Relaxed surfaces of IrAl (Pm-3m)

Miller indices refer to the conventional cell with roughly a = 3.0 Å. A slab's termination, or an adsorbate's site, needn't be the most stable one. Unless it was free, the lattice is the bulk crystal's, which may come from another functional.

A (110) slab (5 Al and 5 Ir atoms), relaxed in r2SCAN:
10
Lattice="2.9929 0 0 0 4.2327 0 0 0 22.7853" pbc="T T F"
Al 1.496 2.116 7.039
Ir 0 0 7.258
Al 1.496 0 9.249
Ir 0 2.116 9.322
Ir 0 0 11.393
Al 1.496 2.116 11.393
Al 1.496 0 13.536
Ir 0 2.116 13.464
Ir 0 0 15.527
Al 1.496 2.116 15.747

A (110) slab with Cl added as an adsorbate (20 Al, 1 Cl and 20 Ir atoms), relaxed in r2SCAN with the first 24 atoms held:
41
Lattice="5.9859 4.2327 0 -5.9859 4.2327 0 0 0 22.7853" pbc="T T F"
Al -1.496 2.116 5.789
Al 1.496 2.116 5.789
Al -1.496 6.349 5.789
Al 1.496 6.349 5.789
Ir 0 0 6.008
Ir -2.993 4.233 6.008
Ir 0 4.233 6.008
Ir 2.993 4.233 6.008
Al -4.489 4.233 7.999
Al -1.496 4.233 7.999
Al 1.496 4.233 7.999
Al 4.489 4.233 7.999
Ir -2.993 2.116 8.072
Ir 0 2.116 8.072
Ir 2.993 2.116 8.072
Ir 0 6.349 8.072
Ir 0 0 10.143
Al -1.496 2.116 10.143
Al 1.496 2.116 10.143
Ir -2.993 4.233 10.143
Ir 0 4.233 10.143
Ir 2.993 4.233 10.143
Al -1.496 6.349 10.143
Al 1.496 6.349 10.143
Ir -2.992 2.131 12.245
Ir -0.001 2.118 12.21
Ir -2.993 6.32 12.217
Ir 0 6.351 12.209
Al -4.495 4.232 12.282
Al -1.491 4.23 12.281
Al 1.508 4.23 12.263
Al 4.479 4.231 12.265
Ir 0.029 4.245 14.253
Ir 2.992 4.235 14.261
Ir 5.959 4.245 14.257
Ir -2.989 4.346 14.288
Al -1.474 2.124 14.504
Al 1.482 2.147 14.494
Al -1.48 6.383 14.493
Al 1.474 6.36 14.483
Cl -2.943 2.984 16.369

A (110) slab with Cl added as an adsorbate (20 Al, 1 Cl and 20 Ir atoms), relaxed in r2SCAN with the first 24 atoms held:
41
Lattice="5.9859 4.2327 0 -5.9859 4.2327 0 0 0 22.7853" pbc="T T F"
Al -1.496 2.116 5.789
Al 1.496 2.116 5.789
Al -1.496 6.349 5.789
Al 1.496 6.349 5.789
Ir 0 0 6.008
Ir -2.993 4.233 6.008
Ir 0 4.233 6.008
Ir 2.993 4.233 6.008
Al -4.489 4.233 7.999
Al -1.496 4.233 7.999
Al 1.496 4.233 7.999
Al 4.489 4.233 7.999
Ir -2.993 2.116 8.072
Ir 0 2.116 8.072
Ir 2.993 2.116 8.072
Ir 0 6.349 8.072
Ir 0 0 10.143
Al -1.496 2.116 10.143
Al 1.496 2.116 10.143
Ir -2.993 4.233 10.143
Ir 0 4.233 10.143
Ir 2.993 4.233 10.143
Al -1.496 6.349 10.143
Al 1.496 6.349 10.143
Ir -2.999 2.133 12.228
Ir -0.008 2.109 12.212
Ir -2.984 6.341 12.212
Ir 0.006 6.366 12.228
Al -4.489 4.233 12.264
Al -1.497 4.236 12.288
Al 1.496 4.23 12.269
Al 4.49 4.236 12.288
Ir 0.049 0.101 14.296
Ir -3.042 4.334 14.296
Ir -0.006 4.269 14.27
Ir 2.999 4.269 14.27
Al 1.496 2.229 14.448
Al -1.49 2.153 14.453
Al 1.496 6.279 14.486
Al -1.503 6.386 14.453
Cl -4.489 3.509 16.329

A (110) slab with Cl added as an adsorbate (20 Al, 1 Cl and 20 Ir atoms), relaxed in r2SCAN with the first 24 atoms held:
41
Lattice="5.9859 4.2327 0 -5.9859 4.2327 0 0 0 22.7853" pbc="T T F"
Al -1.496 2.116 5.789
Al 1.496 2.116 5.789
Al -1.496 6.349 5.789
Al 1.496 6.349 5.789
Ir 0 0 6.008
Ir -2.993 4.233 6.008
Ir 0 4.233 6.008
Ir 2.993 4.233 6.008
Al -4.489 4.233 7.999
Al -1.496 4.233 7.999
Al 1.496 4.233 7.999
Al 4.489 4.233 7.999
Ir -2.993 2.116 8.072
Ir 0 2.116 8.072
Ir 2.993 2.116 8.072
Ir 0 6.349 8.072
Ir 0 0 10.143
Al -1.496 2.116 10.143
Al 1.496 2.116 10.143
Ir -2.993 4.233 10.143
Ir 0 4.233 10.143
Ir 2.993 4.233 10.143
Al -1.496 6.349 10.143
Al 1.496 6.349 10.143
Ir -2.993 2.116 12.214
Ir 0 2.078 12.217
Ir 2.993 2.116 12.214
Ir 0 6.387 12.217
Al -4.475 4.233 12.296
Al -1.482 4.233 12.274
Al 1.482 4.233 12.274
Al 4.475 4.233 12.296
Ir 0 0 14.341
Ir -2.961 4.233 14.271
Ir 0 4.233 14.268
Ir 2.961 4.233 14.271
Al -1.497 2.132 14.469
Al 1.497 2.132 14.469
Al -1.497 6.333 14.469
Al 1.497 6.333 14.469
Cl 0 0 16.718
